Relaxed structures: Ag3Sb with Cu on 1 of 18 Ag sites

The cell and atoms relaxed within their starting symmetry. The learned potential PET-MAD chose the sites of any additives.

The crystal (Ag17CuSb6), relaxed in r2SCAN:
24
Lattice="7.1973 -0.0178 0.0386 3.3036 6.9432 -0.0259 0.6016 1.4502 9.2081" pbc="T T T"
Ag 4.667 5.002 0.27
Ag 2.317 3.124 0.506
Sb 6.544 2.834 1.042
Ag 4.183 0.97 1.251
Ag 1.359 0.62 1.822
Sb 9.522 5.693 2.083
Ag 6.528 5.411 2.528
Ag 4.187 3.511 2.766
Ag 8.541 3.205 3.411
Ag 6.219 1.338 3.644
Sb 3.236 1.002 4.154
Ag 4.2 6.127 4.305
Ag 8.544 5.771 4.944
Sb 6.215 3.97 5.194
Ag 3.216 3.61 5.603
Ag 0.893 1.742 5.845
Ag 5.247 1.362 6.46
Cu 6.221 6.451 6.636
Sb 3.335 6.154 7.137
Ag 8.088 4.323 7.407
Ag 5.246 3.909 7.973
Sb 2.908 1.958 8.144
Ag 7.111 1.746 8.715
Ag 8.094 6.788 8.862
